Relaxed surfaces of Mg6Au (Cmcm)

Miller indices refer to the conventional cell with roughly a = 8.5 Å, b = 7.4 Å, c = 9.6 Å. A slab's termination, or an adsorbate's site, needn't be the most stable one. Unless it was free, the lattice is the bulk crystal's, which may come from another functional.

A (110) slab (4 Au and 24 Mg atoms), relaxed in r2SCAN:
28
Lattice="5.6096 0 0 0 9.4965 0 0 0 25.645" pbc="T T F"
Mg 0.32 7.122 7.518
Mg 2.92 5.569 8.11
Mg 2.92 8.676 8.11
Mg 0.19 0.2 8.965
Mg 0.19 4.548 8.965
Mg 2.303 2.374 9.468
Au 4.489 7.122 9.839
Au 4.9 2.374 10.318
Mg 1.614 7.122 10.682
Mg 3.596 4.774 11.012
Mg 3.596 9.471 11.012
Mg 0.78 0.829 11.941
Mg 0.78 3.919 11.941
Mg 4.955 7.122 12.712
Mg 3.679 2.374 12.933
Mg 2.244 5.577 13.704
Mg 2.244 8.668 13.704
Mg 5.038 0.025 14.633
Mg 5.038 4.723 14.633
Mg 1.41 2.374 14.963
Au 3.734 7.122 15.327
Au 4.145 2.374 15.806
Mg 0.722 7.122 16.177
Mg 2.834 4.948 16.68
Mg 2.834 9.297 16.68
Mg 0.104 0.821 17.535
Mg 0.104 3.927 17.535
Mg 2.704 2.374 18.127

A (111) slab (6 Au and 36 Mg atoms), relaxed in r2SCAN:
42
Lattice="5.6096 0 0 0.8618 10.9959 0 0 0 27.3878" pbc="T T F"
Mg 4.525 7.723 7.231
Mg 3.062 10.485 7.358
Mg 2.961 2.88 7.641
Mg 5.967 4.749 7.768
Mg 0.201 1.707 7.936
Au 5.734 10.102 7.96
Mg 1.628 7.916 8.409
Mg 3.195 5.613 9.094
Mg 3.643 0.795 9.815
Au 4.573 3.414 9.916
Mg 1.654 10.557 10.123
Mg 4.513 8.727 10.185
Mg 5.96 5.89 10.487
Mg 1.685 3.007 10.596
Mg 2.175 7.807 11.985
Mg 3.563 4.946 12.059
Mg 4.987 2.047 12.418
Mg 2.234 0.204 12.503
Au 4.894 7.359 12.639
Mg 5.862 10.011 12.823
Mg 0.74 5.168 13.401
Mg 2.284 2.852 13.987
Mg 3.634 9.005 14.565
Au 3.74 0.661 14.749
Mg 0.79 7.816 14.885
Mg 3.647 5.974 14.969
Mg 5.071 3.074 15.329
Mg 0.85 0.214 15.403
Mg 1.339 5.013 16.792
Mg 2.674 2.13 16.901
Mg 4.983 10.289 17.203
Mg 2.232 8.459 17.264
Au 4.061 4.607 17.472
Mg 4.99 7.225 17.573
Mg 5.439 2.407 18.293
Mg 1.397 0.105 18.978
Au 3.762 8.915 19.428
Mg 2.823 6.313 19.451
Mg 2.667 3.271 19.62
Mg 5.673 5.14 19.747
Mg 0.824 8.532 20.03
Mg 4.109 0.297 20.157

A (001) slab (4 Au and 24 Mg atoms), relaxed in r2SCAN with the first 14 atoms held:
28
Lattice="5.6096 0 0 -0.8618 5.543 0 0 0 31.7886" pbc="T T F"
Mg 2.585 0.637 11.908
Mg 0.232 2.652 11.908
Au 4.604 5.375 11.908
Mg 3.12 3.642 13.433
Mg 4.467 0.979 14.282
Mg 0.281 4.564 14.282
Mg 1.628 1.901 15.132
Au 0.144 0.168 16.656
Mg 4.516 2.891 16.656
Mg 2.163 4.906 16.656
Mg 1.628 1.901 18.181
Mg 4.467 0.979 19.031
Mg 0.281 4.564 19.031
Mg 3.12 3.642 19.88
Mg 4.601 2.857 7.119
Mg 2.117 4.986 7.119
Au 0.063 0.074 7.324
Mg 1.688 1.971 8.391
Mg 4.48 1.026 9.556
Mg 0.326 4.585 9.556
Mg 3.115 3.637 10.358
Mg 2.577 0.627 21.401
Mg 0.223 2.643 21.401
Au 4.608 5.379 21.418
Mg 3.094 3.613 22.87
Mg 4.4 0.985 23.829
Mg 0.297 4.499 23.829
Mg 1.529 1.785 24.466

A (221) slab (8 Au and 48 Mg atoms), relaxed in r2SCAN:
56
Lattice="5.6096 0 0 0.8618 19.7853 0 0 0 26.5217" pbc="T T F"
Mg 0.293 5.938 7.55
Mg 2.853 4.227 7.73
Mg 2.117 0.846 8.249
Mg 5.723 3.097 8.324
Mg 2.916 7.258 8.516
Mg 4.466 17.936 8.722
Au 4.782 0.613 8.947
Mg 5.792 8.069 9.567
Au 4.444 5.275 9.776
Mg 1.552 18.383 9.873
Mg 5.978 15.25 9.976
Mg 3.023 13.44 10.212
Mg 3.515 2.703 10.328
Mg 1.578 5.123 10.606
Mg 2.355 10.003 10.652
Mg 5.877 12.287 10.752
Mg 0.688 1.544 10.956
Mg 3.214 16.389 11.078
Mg 4.431 19.576 11.421
Mg 3.634 7.26 11.527
Au 4.96 9.786 11.465
Au 4.608 14.437 12.355
Mg 5.99 16.949 12.441
Mg 4.906 4.503 12.529
Mg 0.812 7.838 12.625
Mg 3.719 11.881 12.811
Mg 2.134 2.758 13.094
Mg 1.718 14.156 13.051
Mg 0.89 10.815 13.428
Mg 2.168 19.203 13.47
Mg 4.915 1.693 13.71
Mg 2.212 5.735 13.897
Mg 3.728 9.07 13.993
Mg 3.506 16.41 14.081
Au 4.887 18.922 14.167
Mg 5 6.314 14.995
Au 3.674 3.788 15.057
Mg 5.064 13.783 15.101
Mg 6.282 16.97 15.444
Mg 2.337 12.029 15.565
Mg 2.757 1.287 15.77
Mg 0.669 3.57 15.87
Mg 1.446 8.451 15.916
Mg 5.119 10.871 16.194
Mg 5.611 0.133 16.31
Mg 3.517 18.109 16.546
Mg 2.334 14.976 16.649
Au 4.19 8.299 16.746
Mg 2.842 5.505 16.955
Au 3.852 12.96 17.574
Mg 5.03 15.423 17.8
Mg 5.718 6.316 18.005
Mg 2.911 10.476 18.197
Mg 0.907 12.727 18.272
Mg 5.781 9.346 18.792
Mg 2.731 7.636 18.972

A (130) slab (10 Au and 60 Mg atoms), relaxed in r2SCAN:
70
Lattice="9.4965 0 0 0 13.292 0 0 0 25.0426" pbc="T T F"
Mg 4.866 1.617 7.334
Mg 9.379 1.617 7.334
Mg 7.122 6.008 7.434
Mg 0.773 7.673 7.693
Mg 3.975 7.673 7.693
Mg 5.36 11.854 7.732
Mg 8.884 11.854 7.732
Au 7.122 3.229 7.804
Mg 0.188 4.528 7.893
Mg 4.561 4.528 7.893
Mg 2.374 10.296 7.881
Au 2.374 2.842 8.075
Mg 7.122 9.021 8.242
Mg 2.374 0.062 8.525
Mg 7.122 0.944 9.44
Mg 0.004 9.806 9.883
Mg 4.744 9.806 9.883
Au 7.122 11.35 9.859
Mg 2.374 5.287 10.007
Mg 5.513 6.78 10.045
Mg 8.732 6.78 10.045
Mg 0.776 2.463 10.175
Mg 3.972 2.463 10.175
Mg 7.122 3.996 10.38
Au 2.374 11.255 10.468
Mg 4.749 12.731 10.592
Mg 9.495 12.731 10.592
Mg 2.374 8.25 10.861
Mg 7.122 9.174 11.799
Mg 0.007 4.731 12.178
Mg 4.741 4.731 12.178
Au 7.122 6.245 12.255
Mg 2.374 0.233 12.382
Mg 5.604 1.753 12.397
Mg 8.641 1.753 12.397
Mg 0.856 10.626 12.646
Mg 3.892 10.626 12.646
Mg 7.122 12.146 12.661
Au 2.374 6.135 12.787
Mg 4.755 7.648 12.865
Mg 9.49 7.648 12.865
Mg 2.374 3.206 13.243
Mg 7.122 4.129 14.181
Mg 0.001 12.94 14.451
Mg 4.747 12.94 14.451
Au 7.122 1.125 14.574
Mg 2.374 8.383 14.662
Mg 5.525 9.916 14.867
Mg 8.72 9.916 14.867
Mg 0.765 5.6 14.998
Mg 3.983 5.6 14.998
Mg 7.122 7.093 15.036
Au 2.374 1.029 15.183
Mg 4.752 2.573 15.159
Mg 9.493 2.573 15.159
Mg 2.374 11.435 15.603
Mg 7.122 12.318 16.517
Mg 2.374 3.358 16.801
Au 7.122 9.537 16.968
Mg 4.936 7.851 17.149
Mg 9.309 7.851 17.149
Mg 7.122 2.083 17.161
Au 2.374 9.15 17.239
Mg 0.612 0.525 17.311
Mg 4.136 0.525 17.311
Mg 5.522 4.706 17.35
Mg 8.723 4.706 17.35
Mg 2.374 6.371 17.609
Mg 0.118 10.762 17.709
Mg 4.631 10.762 17.709

A (113) slab (8 Au and 48 Mg atoms), relaxed in r2SCAN:
56
Lattice="5.6096 0 0 2.5854 19.1497 0 0 0 24.3444" pbc="T T F"
Mg 7.043 18.233 7.291
Mg 5.64 15.45 7.583
Mg 2.185 7.802 7.721
Au 7.138 13.17 7.685
Mg 5.258 3.331 7.815
Mg 4.814 9.376 7.825
Mg 4.31 12.54 7.805
Mg 2.368 4.844 8.069
Mg 5.183 6.35 8.338
Mg 2.808 1.596 8.4
Mg 4.229 17.908 8.384
Mg 1.986 10.716 8.685
Mg 2.805 15.258 8.794
Au 5.655 0.916 8.856
Au 6.314 8.499 10.002
Mg 6.1 13.522 10.062
Mg 7.08 17.814 10.328
Mg 1.205 3.14 10.453
Mg 3.481 7.811 10.509
Mg 4.835 10.76 10.522
Mg 3.943 4.542 10.615
Mg 1.55 0.214 11.035
Mg 3.283 13.093 11.029
Mg 4.689 16.074 11.107
Mg 4.354 1.597 11.183
Mg 1.051 6.059 11.274
Au 7.487 15.359 11.538
Mg 1.987 10.379 11.683
Mg 5.347 8.667 12.661
Au 5.456 3.687 12.806
Mg 6.282 12.987 13.07
Mg 2.644 2.972 13.237
Mg 2.979 17.449 13.162
Mg 4.05 5.953 13.315
Mg 5.783 18.831 13.31
Mg 3.39 14.504 13.729
Mg 2.498 8.286 13.822
Mg 3.852 11.235 13.836
Mg 6.129 15.906 13.892
Mg 0.253 1.231 14.017
Mg 1.233 5.524 14.282
Au 6.629 10.547 14.342
Au 7.288 18.13 15.488
Mg 4.529 3.788 15.55
Mg 5.347 8.33 15.659
Mg 4.525 17.449 15.944
Mg 3.105 1.138 15.96
Mg 2.15 12.696 16.006
Mg 4.965 14.202 16.275
Mg 3.023 6.506 16.539
Mg 2.519 9.67 16.52
Mg 7.685 15.715 16.53
Mg 5.148 11.244 16.624
Au 5.805 5.876 16.659
Mg 1.693 3.595 16.762
Mg 0.291 0.813 17.054

A (100) slab (6 Au and 36 Mg atoms), relaxed in r2SCAN:
42
Lattice="7.2985 0 0 0 9.4965 0 0 0 25.9389" pbc="T T F"
Mg 0 0 7.215
Mg 0 4.748 7.215
Mg 5.13 2.374 7.421
Mg 2.169 7.122 7.421
Mg 2.527 0.871 8.602
Mg 2.527 3.878 8.602
Mg 4.772 5.619 8.602
Mg 4.772 8.626 8.602
Au 0.234 2.374 8.697
Au 7.065 7.122 8.697
Mg 0 0 10.197
Mg 0 4.748 10.197
Mg 5.162 2.374 10.36
Mg 2.136 7.122 10.36
Mg 3.649 0 11.442
Mg 1.496 2.374 11.402
Mg 3.649 4.748 11.442
Mg 5.802 7.122 11.402
Mg 6.153 0.842 12.969
Au 3.864 2.374 12.969
Mg 6.153 3.906 12.969
Mg 1.146 5.591 12.969
Au 3.434 7.122 12.969
Mg 1.146 8.654 12.969
Mg 3.649 0 14.497
Mg 1.496 2.374 14.536
Mg 3.649 4.748 14.497
Mg 5.802 7.122 14.536
Mg 5.162 2.374 15.579
Mg 2.136 7.122 15.579
Mg 0 0 15.742
Mg 0 4.748 15.742
Au 0.234 2.374 17.242
Au 7.065 7.122 17.242
Mg 2.527 0.871 17.337
Mg 2.527 3.878 17.337
Mg 4.772 5.619 17.337
Mg 4.772 8.626 17.337
Mg 5.13 2.374 18.518
Mg 2.169 7.122 18.518
Mg 0 0 18.724
Mg 0 4.748 18.724

A (112) slab (6 Au and 36 Mg atoms), relaxed in r2SCAN with the first 16 atoms held:
42
Lattice="5.6096 0 0 1.7236 14.5974 0 0 0 24.9828" pbc="T T F"
Mg 6.703 13.007 10.611
Mg 4.516 5.527 10.766
Mg 3.605 1.225 11.325
Mg 1.628 7.271 11.279
Mg 4.467 8.524 11.325
Mg 2.163 3.996 12.077
Au 5.466 10.939 12.382
Mg 3.982 13.247 12.413
Mg 0.766 1.078 12.57
Au 4.892 3.385 12.601
Mg 2.585 10.328 12.906
Mg 5.891 5.801 13.658
Mg 3.12 7.054 13.703
Mg 6.753 13.1 13.658
Mg 5.842 8.797 14.217
Mg 3.654 1.317 14.372
Mg 5.456 9.802 7.468
Mg 2.534 11.528 7.572
Mg 4.478 5.585 7.749
Mg 5.473 12.845 7.653
Mg 2.938 8.215 8.512
Mg 3.172 2.824 8.627
Au 4.513 0.497 8.943
Mg 1.661 5.347 8.941
Au 5.727 7.613 9.006
Mg 3.389 14.496 9.167
Mg 5.916 2.708 9.904
Mg 1.221 10.04 10.144
Mg 4.012 11.303 10.078
Mg 3.527 4.285 14.839
Mg 0.736 3.021 14.905
Mg 4.442 11.617 15.078
Mg 3.083 14.426 15.816
Au 4.631 6.711 15.977
Mg 3.087 8.978 16.042
Au 5.844 13.827 16.04
Mg 1.575 11.5 16.356
Mg 1.81 6.109 16.471
Mg 5.88 8.74 17.234
Mg 4.884 1.48 17.33
Mg 2.214 2.796 17.411
Mg 4.901 4.522 17.515

A (101) slab (8 Au and 48 Mg atoms), relaxed in r2SCAN:
56
Lattice="7.2985 0 0 0 12.7588 0 0 0 26.1391" pbc="T T F"
Mg 2.176 0.422 7.349
Mg 6.059 4.911 7.339
Mg 1.473 6.801 7.349
Mg 4.888 11.291 7.339
Mg 3.216 3.395 7.686
Mg 0.433 9.775 7.686
Au 3.809 5.937 8.449
Au 7.139 12.317 8.449
Mg 0.102 2.341 8.545
Mg 3.547 8.72 8.545
Mg 4.802 0.91 9.088
Mg 6.146 7.29 9.088
Mg 1.411 4.933 9.622
Mg 2.239 11.312 9.622
Mg 5.111 4.068 10.235
Mg 5.837 10.448 10.235
Mg 2.468 1.942 10.454
Mg 1.181 8.321 10.454
Mg 7.137 0.41 11.015
Mg 3.811 6.789 11.015
Au 0.196 3.139 11.456
Au 3.453 9.519 11.456
Mg 7.155 5.926 11.936
Mg 3.792 12.306 11.936
Mg 2.521 4.289 12.438
Mg 1.128 10.668 12.438
Mg 5.127 2.185 12.699
Mg 5.821 8.565 12.699
Mg 1.478 1.259 13.44
Mg 2.171 7.638 13.44
Mg 4.777 5.535 13.701
Mg 6.171 11.914 13.701
Mg 0.143 3.897 14.203
Mg 3.506 10.277 14.203
Au 3.846 0.305 14.684
Au 7.102 6.684 14.684
Mg 3.488 3.034 15.124
Mg 0.162 9.414 15.124
Mg 6.117 1.503 15.685
Mg 4.83 7.882 15.685
Mg 2.188 5.756 15.904
Mg 1.462 12.135 15.904
Mg 5.888 4.891 16.517
Mg 5.06 11.271 16.517
Mg 1.152 2.534 17.051
Mg 2.497 8.914 17.051
Mg 3.751 1.104 17.594
Mg 7.197 7.483 17.594
Au 3.49 3.887 17.69
Au 0.159 10.266 17.69
Mg 6.866 0.049 18.453
Mg 4.082 6.429 18.453
Mg 5.825 3.023 18.79
Mg 1.239 4.912 18.8
Mg 5.122 9.402 18.79
Mg 2.41 11.292 18.8
